Relaxed surfaces of GaInP2 (I-42d)

Miller indices refer to the conventional cell with roughly a = 5.7 Å, c = 11.3 Å. A slab's termination, or an adsorbate's site, needn't be the most stable one. Unless it was free, the lattice is the bulk crystal's, which may come from another functional.

A (001) slab (12 Ga, 12 In and 24 P atoms), relaxed in r2SCAN+rVV10 with the first 28 atoms held:
48
Lattice="8.0232 0 0 0 8.0232 0 0 0 31.1997" pbc="T T F"
P 3.903 1.897 11.385
P 0.109 2.114 11.385
P 7.915 5.909 11.385
P 4.12 6.126 11.385
In 0 0 12.79
Ga 4.012 0 12.79
Ga 0 4.012 12.79
In 4.012 4.012 12.79
P 5.909 0.109 14.195
P 6.126 3.903 14.195
P 1.897 4.12 14.195
P 2.114 7.915 14.195
In 2.006 2.006 15.6
Ga 6.017 2.006 15.6
Ga 2.006 6.017 15.6
In 6.017 6.017 15.6
P 7.915 1.897 17.005
P 4.12 2.114 17.005
P 3.903 5.909 17.005
P 0.109 6.126 17.005
Ga 0 0 18.41
In 4.012 0 18.41
In 0 4.012 18.41
Ga 4.012 4.012 18.41
P 1.897 0.109 19.815
P 2.114 3.903 19.815
P 5.909 4.12 19.815
P 6.126 7.915 19.815
In 4.018 2.658 6.472
Ga 0 0.047 8.338
P 2.163 0.212 8.438
P 5.862 7.884 8.437
P 5.132 4.076 8.631
P 2.868 3.954 8.652
In 2.061 6.062 9.937
In 5.966 2.024 9.965
Ga 2.078 2.087 9.984
Ga 5.94 5.987 9.954
Ga 2.019 1.983 21.231
Ga 6.005 6.04 21.231
In 5.997 1.955 21.254
In 2.026 6.068 21.254
P 3.865 1.652 22.742
P 0.13 1.847 22.745
P 7.893 6.177 22.745
P 4.158 6.371 22.742
Ga 0 4.012 22.801
In 4.012 4.012 22.981

A (102) slab (12 Ga, 12 In and 24 P atoms), relaxed in r2SCAN+rVV10:
48
Lattice="5.6732 0 0 0 15.9711 0 0 0 24.5378" pbc="T T F"
P 1.411 4.169 6.953
P 1.521 8.003 7.041
P 1.191 0.007 7.071
P 1.3 11.824 7.168
In 2.54 2.038 7.656
Ga 2.534 6.039 7.723
In 2.535 13.946 7.683
Ga 2.536 9.959 7.756
In 0.111 4.003 9.164
In 0.084 7.998 9.159
P 4.328 10.09 9.214
Ga 0.083 11.974 9.192
Ga 0.116 15.962 9.182
P 4.211 5.994 9.327
P 4.494 13.973 9.269
P 4.377 1.888 9.384
P 1.506 0.089 11.13
P 1.655 3.973 11.224
P 1.335 11.96 11.237
Ga 2.937 1.978 11.293
Ga 2.921 5.973 11.328
P 1.482 7.852 11.32
In 2.909 9.957 11.341
In 2.933 13.949 11.31
In 0.073 3.961 13.197
P 4.318 6.066 13.218
Ga 0.084 7.945 13.21
Ga 0.1 11.94 13.245
In 0.096 15.941 13.228
P 4.172 1.958 13.301
P 4.492 9.945 13.314
P 4.343 13.83 13.407
P 1.375 7.924 15.211
P 1.54 12.03 15.154
Ga 2.92 1.944 15.346
P 1.492 3.829 15.324
P 1.657 15.916 15.268
In 2.921 5.92 15.379
In 2.948 9.915 15.374
Ga 2.953 13.928 15.356
Ga 5.373 3.959 16.782
Ga 5.371 7.879 16.815
In 5.377 11.881 16.882
In 5.372 15.943 16.855
P 4.136 2.094 17.369
P 4.357 5.915 17.496
P 4.028 13.911 17.467
P 4.248 9.749 17.585

A (110) slab (6 Ga, 6 In and 12 P atoms), relaxed in r2SCAN+rVV10:
24
Lattice="6.9048 0 0 -2.2435 6.5302 0 0 0 24.5863" pbc="T T F"
P 0.056 2.563 6.954
P 2.2 5.663 7.163
In 6.678 0.177 7.677
Ga 2.056 3.415 7.722
P 3.491 2.315 9.18
In -1.037 3.22 9.182
Ga 1.292 6.47 9.196
P -0.948 5.74 9.434
P 2.483 5.765 11.149
P 0.025 2.316 11.347
In 2.408 3.224 11.324
Ga -2.168 6.477 11.342
Ga -1.046 3.211 13.244
P -1.097 5.581 13.239
In 1.286 6.489 13.262
P 3.605 2.5 13.437
P 0.174 2.475 15.152
Ga 2.413 3.205 15.39
P 2.369 5.58 15.406
In -2.159 6.485 15.404
Ga 3.178 0.15 16.864
In 5.556 3.442 16.909
P 3.321 2.398 17.424
P -1.065 5.828 17.633

A (321) slab (14 Ga, 14 In and 28 P atoms), relaxed in r2SCAN+rVV10 with the first 23 atoms held:
56
Lattice="6.9048 0 0 2.1562 16.8111 0 0 0 25.7057" pbc="T T F"
Ga 5.696 5.863 10.676
P 3.45 6.596 10.744
In 2.156 15.854 11.066
P 6.689 16.758 11.176
In 3.365 9.034 11.455
Ga 4.574 2.213 11.845
P 7.898 9.886 11.777
P 2.328 2.894 12.124
Ga 7.939 12.204 12.234
P 5.694 12.937 12.303
In 2.243 5.384 12.624
P 6.776 6.289 12.734
In 5.609 15.375 13.014
P 3.237 16.228 13.335
Ga 6.818 8.555 13.403
P 4.572 9.236 13.682
Ga 1.122 1.735 13.793
P 5.781 2.468 13.861
In 4.487 11.726 14.182
P 2.115 12.63 14.293
In 5.696 4.906 14.572
P 3.324 5.758 14.893
Ga 2.156 14.897 14.961
P 4.464 0.631 7.235
P 2.085 4.075 7.841
Ga 8.536 16.377 7.867
In 4.25 2.897 8.274
P 5.339 13.925 8.433
In 7.815 13.919 8.548
P 6.739 6.905 8.808
Ga 5.565 16.216 9.036
Ga 1.932 5.984 9.103
P 1.219 0.308 9.2
P 4.298 10.373 9.474
In 1.149 2.752 9.834
In 6.442 9.182 9.81
P 5.679 3.548 10.249
Ga 4.579 12.595 10.215
P 2.29 13.31 10.59
P 6.804 15.597 15.274
Ga 3.427 8.003 15.481
P 8.026 8.863 15.506
In 4.58 1.278 15.81
In 7.527 11.347 15.81
P 2.24 2.228 15.889
Ga 5.239 14.335 16.436
Ga 2.412 4.497 16.59
P 5.31 12.027 16.65
P 7.073 5.128 16.769
In 6.431 7.533 16.935
P 3.149 15.05 17.132
In 0.748 0.751 17.285
P 4.106 7.574 17.82
Ga 5.456 3.963 17.894
P 5.483 1.675 18.198
P 3.693 5.414 18.391

A (211) slab (10 Ga, 10 In and 20 P atoms), relaxed in r2SCAN+rVV10 with the first 15 atoms held:
40
Lattice="6.9048 0 0 -0.0872 10.5849 0 0 0 26.4721" pbc="T T F"
P 3.45 5.998 11.058
Ga 4.574 1.501 11.501
P 2.328 2.134 11.877
In 3.365 8.304 12.12
P 0.993 9.1 12.563
In 2.243 4.523 12.738
P 6.776 5.401 12.981
Ga 1.122 0.741 13.357
P 5.781 1.456 13.532
Ga 6.818 7.544 13.976
P 4.572 8.177 14.352
In 5.696 3.762 14.595
P 3.324 4.559 15.038
In 4.487 10.566 15.213
P 2.202 0.859 15.456
P 3.125 7.631 7.401
In 5.268 6.379 7.67
P 1.967 3.895 7.811
In 4.427 3.751 8.025
P 1.01 10.567 8.378
Ga 2.986 9.49 8.739
Ga 2.22 5.985 8.919
In 1.226 2.226 9.548
P 0.049 6.725 9.507
P 5.707 2.998 10.101
In -0.036 9.166 10.194
P 4.462 9.949 10.507
Ga 5.698 5.252 10.893
Ga 3.394 6.771 15.9
P 1.141 7.521 16.067
Ga 2.294 2.936 16.531
P 6.87 3.686 16.945
In 1.279 9.831 17.143
In 6.397 6.156 17.394
P 5.808 10.559 17.442
Ga 5.356 2.159 17.852
P 4.149 6.918 18.194
Ga 4.193 9.25 18.385
P 3.226 2.261 18.693
P 2.665 0.131 19.188

A (116) slab (12 Ga, 12 In and 24 P atoms), relaxed in r2SCAN+rVV10 with the first 16 atoms held:
48
Lattice="8.0232 0 0 0 13.2823 0 0 0 23.2971" pbc="T T F"
In 0 2.378 10.565
Ga 4.012 2.378 10.565
In 2.006 9.019 10.565
Ga 6.017 9.019 10.565
P 0.109 4.888 10.943
P 1.897 11.529 10.943
P 3.903 4.691 11.035
P 6.126 11.332 11.035
Ga 2.006 5.384 12.262
In 6.017 5.384 12.262
Ga 0 12.025 12.262
In 4.012 12.025 12.262
P 4.12 1.253 12.64
P 5.909 7.895 12.64
P 7.915 1.056 12.732
P 2.114 7.698 12.732
P 1.888 5.72 7.332
P 0.118 12.361 7.332
In 1.269 3.32 7.541
P 6.091 5.509 7.462
In 0.737 9.961 7.541
P 3.938 12.15 7.462
Ga 6.657 3.341 7.736
Ga 3.372 9.983 7.736
In 3.957 5.908 8.74
Ga 0.007 6.049 8.743
In 6.072 12.549 8.74
Ga 1.999 12.69 8.743
P 2.133 1.7 9.331
P 5.889 1.808 9.288
P 7.896 8.341 9.331
P 4.14 8.449 9.288
Ga 5.947 1.578 14.007
In 2.035 1.711 14.023
Ga 4.082 8.219 14.007
In 7.994 8.352 14.023
P 6.034 3.909 14.431
P 1.818 4.306 14.45
P 3.995 10.55 14.431
P 0.188 10.947 14.45
Ga 7.783 5.159 15.218
Ga 2.246 11.8 15.218
In 4.035 5.137 15.33
In 5.994 11.778 15.33
P 5.146 0.682 16.146
P 4.883 7.323 16.146
P 2.901 0.508 16.172
P 7.128 7.149 16.172

A (100) slab (8 Ga, 8 In and 16 P atoms), relaxed in r2SCAN+rVV10:
32
Lattice="5.6732 0 0 0 11.2398 0 0 0 25.6865" pbc="T T F"
P 3.68 9.003 7.17
P 1.994 7.505 7.312
In 4.942 3.678 8.4
Ga 5.656 8.33 8.518
Ga 2.683 5.971 8.909
In 3.106 10.77 8.857
P 1.554 4.161 9.866
P 4.295 1.446 9.991
P 4.457 6.937 10.015
P 1.107 9.817 10.032
Ga 2.831 2.757 11.337
Ga 5.596 0.055 11.412
In 2.832 8.403 11.399
In 0.136 5.479 11.546
P 1.373 1.413 12.647
P 4.099 4.161 12.845
P 4.411 9.781 12.842
P 1.463 7.033 13.04
In 2.701 11.099 14.141
In 0.005 2.783 14.287
Ga 2.913 5.675 14.274
Ga 0.005 8.377 14.349
P 4.053 1.317 15.672
P 1.729 4.198 15.655
P 4.215 7.066 15.695
P 1.282 9.781 15.82
Ga 0.153 0.351 16.777
In 5.404 5.15 16.83
Ga 2.854 2.71 17.169
In 3.568 9.298 17.287
P 0.843 1.885 18.375
P 4.83 3.383 18.516

A (100) slab (8 Ga, 8 In and 16 P atoms), relaxed in r2SCAN+rVV10:
32
Lattice="5.6732 0 0 0 11.2398 0 0 0 25.9938" pbc="T T F"
P 2.222 1.95 7.164
P 3.743 3.586 7.286
In 0.171 2.693 8.627
In 2.955 0.072 8.766
Ga 3.173 5.049 8.977
Ga 4.837 9.219 8.975
P 4.21 7 9.833
P 1.215 9.866 10.059
P 1.477 4.184 10.269
P 4.395 1.414 10.378
In 2.739 8.379 11.499
Ga 2.885 2.784 11.592
In 5.577 5.662 11.573
Ga 0.066 11.225 11.627
P 1.484 1.391 12.879
P 4.392 9.795 12.942
P 4.117 4.175 13.052
P 1.353 7.011 13.115
In 2.933 0.042 14.42
Ga 2.77 5.606 14.367
Ga 5.625 8.404 14.402
In 0.098 2.759 14.495
P 4.114 7.034 15.616
P 1.36 9.804 15.725
P 1.621 4.246 15.935
P 4.299 1.381 16.161
Ga 3.673 3.599 17.019
Ga 5.337 10.669 17.017
In 5.555 5.692 17.228
In 2.666 8.313 17.367
P 4.766 9.206 18.707
P 0.614 7.57 18.83

A (101) slab (12 Ga, 12 In and 24 P atoms), relaxed in r2SCAN+rVV10:
48
Lattice="5.6732 0 0 0 12.5904 0 0 0 29.5339" pbc="T T F"
P 2.128 10.225 7.533
In 4.597 1.566 7.889
P 1.362 5.604 8.289
In 2.622 7.825 8.287
P 3.832 11.441 8.453
Ga 0.164 10.175 9.088
Ga 2.561 3.887 9.326
P 1.494 1.776 9.49
P 4.65 8.177 9.726
Ga 0.116 6.195 10.233
Ga 2.798 12.505 10.356
P 4.338 4.38 10.768
P 1.371 10.776 11.011
In 0.085 2.391 11.548
In 2.926 8.819 11.59
P 4.125 0.568 12.223
P 1.36 6.855 12.168
In 2.917 4.959 12.822
In 5.662 11.298 13.017
P 1.467 3.009 13.609
P 4.28 9.292 13.678
Ga 2.888 1.205 14.14
Ga 0.067 7.476 14.065
P 4.492 5.563 14.701
P 1.655 11.901 14.833
Ga 0.051 3.669 15.394
Ga 2.903 9.988 15.469
P 4.303 1.865 15.925
P 1.443 8.172 15.855
In 2.826 6.166 16.517
In 0.08 12.505 16.711
P 1.289 4.306 17.311
P 4.196 10.609 17.366
In 0.09 8.645 17.944
In 2.922 2.482 17.986
P 4.207 6.688 18.523
P 1.501 0.493 18.766
Ga 5.634 4.959 19.178
Ga 2.952 11.269 19.301
P 1.814 9.287 19.808
P 4.331 3.097 20.044
Ga 5.398 0.986 20.208
Ga 3 7.289 20.446
P 0.995 6.023 21.081
In 5.459 9.639 21.247
P 4.199 11.86 21.245
In 1.76 3.307 21.645
P 4.965 7.239 22.001

A (201) slab (16 Ga, 16 In and 32 P atoms), relaxed in r2SCAN+rVV10:
64
Lattice="5.6732 0 0 0 23.1845 0 0 0 25.0435" pbc="T T F"
In 3.267 19.461 6.815
P 4.762 2.141 7.362
P 0.804 3.61 7.514
P 4.997 16.924 7.813
P 4.092 7.035 8.063
In 2.109 12.567 8.163
Ga 5.545 8.606 8.415
P 1.037 18.28 8.445
Ga 5.414 0.274 8.547
Ga 2.727 2.675 8.715
In 5.599 14.68 8.891
P 4.417 21.362 8.875
P 1.42 10.034 9.102
In 5.619 5.207 9.3
Ga 2.977 17.148 9.426
P 1.586 0.898 9.788
P 4.282 12.653 9.779
In 2.868 8.066 10.114
Ga 0.047 19.764 10.069
P 1.805 15.341 10.441
P 3.946 3.732 10.52
Ga 0.01 10.975 10.832
In 2.991 22.261 10.781
P 4.232 18.226 11.072
P 1.332 6.34 11.202
In 5.652 2.05 11.453
Ga 2.97 13.608 11.533
P 4.372 9.228 11.795
P 1.353 20.674 11.842
In 0.044 16.408 12.019
Ga 2.797 4.77 12.255
P 1.471 12.008 12.387
P 4.307 0.226 12.657
Ga 5.633 7.465 12.789
In 2.88 19.011 13.025
P 1.535 3.006 13.248
P 4.189 14.745 13.202
Ga 0.133 21.811 13.51
In 2.816 10.184 13.591
P 4.169 5.894 13.841
P 1.396 17.193 13.971
Ga 2.847 1.259 14.212
In 0.155 13.158 14.262
P 1.11 8.502 14.524
P 4.641 20.078 14.602
In 0.031 4.169 14.93
Ga 2.883 15.655 14.975
P 4.423 11.336 15.256
P 1.445 22.766 15.265
Ga 0.141 18.271 15.617
In 2.782 7.027 15.744
P 4.256 2.2 15.941
P 1.58 14.057 16.168
In 2.762 20.739 16.153
Ga 5.564 9.559 16.329
Ga 2.577 11.96 16.496
Ga 2.709 3.628 16.628
P 3.873 17.139 16.599
In 4.945 22.851 16.881
P 1.255 5.2 16.98
P 2.16 18.495 17.23
P 3.641 8.625 17.53
P 1.925 10.094 17.681
In 0.43 15.958 18.228
